Relaxed crystal structures

CsCu4S3 (P4/mmm), relaxed in r2SCAN+rVV10:
{"group": "P4/mmm", "cell": {"a": 3.921, "c": 9.6}, "sites": [["Cs", "1a", 0, 0, 0], ["Cu", "4i", 0, 0.5, 0.3516], ["S", "1b", 0, 0, 0.5], ["S", "2h", 0.5, 0.5, 0.2282]]}

Y2BiThO4 (P4/mmm), relaxed in r2SCAN+rVV10:
{"group": "P4/mmm", "cell": {"a": 3.893, "c": 9.504}, "sites": [["Th", "1a", 0, 0, 0], ["O", "4i", 0, 0.5, 0.1478], ["Bi", "1b", 0, 0, 0.5], ["Y", "2h", 0.5, 0.5, 0.264]]}

Lu2BiThO4 (P4/mmm), relaxed in r2SCAN+rVV10:
{"group": "P4/mmm", "cell": {"a": 3.85, "c": 9.356}, "sites": [["Th", "1a", 0, 0, 0], ["O", "4i", 0, 0.5, 0.1515], ["Bi", "1b", 0, 0, 0.5], ["Lu", "2h", 0.5, 0.5, 0.2652]]}

Y2ThSbO4 (P4/mmm), relaxed in r2SCAN+rVV10:
{"group": "P4/mmm", "cell": {"a": 3.88, "c": 9.406}, "sites": [["Th", "1a", 0, 0, 0], ["O", "4i", 0, 0.5, 0.1497], ["Sb", "1b", 0, 0, 0.5], ["Y", "2h", 0.5, 0.5, 0.2678]]}

Ca3BiF4 (P4/mmm), relaxed in r2SCAN+rVV10:
{"group": "P4/mmm", "cell": {"a": 3.832, "c": 9.493}, "sites": [["Ca", "1a", 0, 0, 0], ["F", "4i", 0, 0.5, 0.1417], ["Bi", "1b", 0, 0, 0.5], ["Ca", "2h", 0.5, 0.5, 0.2797]]}

Ca3PbF4 (P4/mmm), relaxed in r2SCAN+rVV10:
{"group": "P4/mmm", "cell": {"a": 3.775, "c": 9.882}, "sites": [["Ca", "1a", 0, 0, 0], ["F", "4i", 0, 0.5, 0.1375], ["Pb", "1b", 0, 0, 0.5], ["Ca", "2h", 0.5, 0.5, 0.2721]]}

Ca3SbF4 (P4/mmm), relaxed in r2SCAN+rVV10:
{"group": "P4/mmm", "cell": {"a": 3.808, "c": 9.411}, "sites": [["Ca", "1a", 0, 0, 0], ["F", "4i", 0, 0.5, 0.1434], ["Sb", "1b", 0, 0, 0.5], ["Ca", "2h", 0.5, 0.5, 0.2836]]}

Ca3SnF4 (P4/mmm), relaxed in r2SCAN+rVV10:
{"group": "P4/mmm", "cell": {"a": 3.757, "c": 9.853}, "sites": [["Ca", "1a", 0, 0, 0], ["F", "4i", 0, 0.5, 0.1383], ["Sn", "1b", 0, 0, 0.5], ["Ca", "2h", 0.5, 0.5, 0.2739]]}
